Relaxed crystal structures

ZnTaO3 (P-1), relaxed in r2SCAN:
{"group": "P-1", "cell": {"a": 3.841, "b": 3.895, "c": 9.362, "alpha": 89.49, "beta": 78.11, "gamma": 87.16}, "sites": [["Zn", "2i", 0.223, 0.2854, 0.0046], ["Ta", "2i", 0.3246, 0.9655, 0.3519], ["O", "2i", 0.2027, 0.0055, 0.5926], ["O", "2i", 0.3285, 0.4876, 0.3537], ["O", "2i", 0.4244, 0.9919, 0.1449]]}

ZnTaO3 (P-31m), relaxed in r2SCAN:
{"group": "P-31m", "cell": {"a": 5.223, "c": 6.591}, "sites": [["Zn", "2e", 0, 0, 0.1765], ["Ta", "2d", "1/3", "2/3", 0.5], ["O", "6k", 0.3576, 0, 0.339]]}

ZnTaO3 (P-31m), relaxed in HSEsol:
{"group": "P-31m", "cell": {"a": 5.194, "c": 6.577}, "sites": [["Zn", "2e", 0, 0, 0.1777], ["Ta", "2d", "1/3", "2/3", 0.5], ["O", "6k", 0.3582, 0, 0.3401]]}

ZnTaO3 (P-1), relaxed in HSEsol:
{"group": "P-1", "cell": {"a": 3.825, "b": 3.87, "c": 9.307, "alpha": 89.53, "beta": 78.07, "gamma": 87.06}, "sites": [["Zn", "2i", 0.2239, 0.2827, 0.0049], ["Ta", "2i", 0.3245, 0.965, 0.3527], ["O", "2i", 0.2029, 0.0062, 0.5918], ["O", "2i", 0.3287, 0.4868, 0.3544], ["O", "2i", 0.424, 0.9912, 0.1457]]}
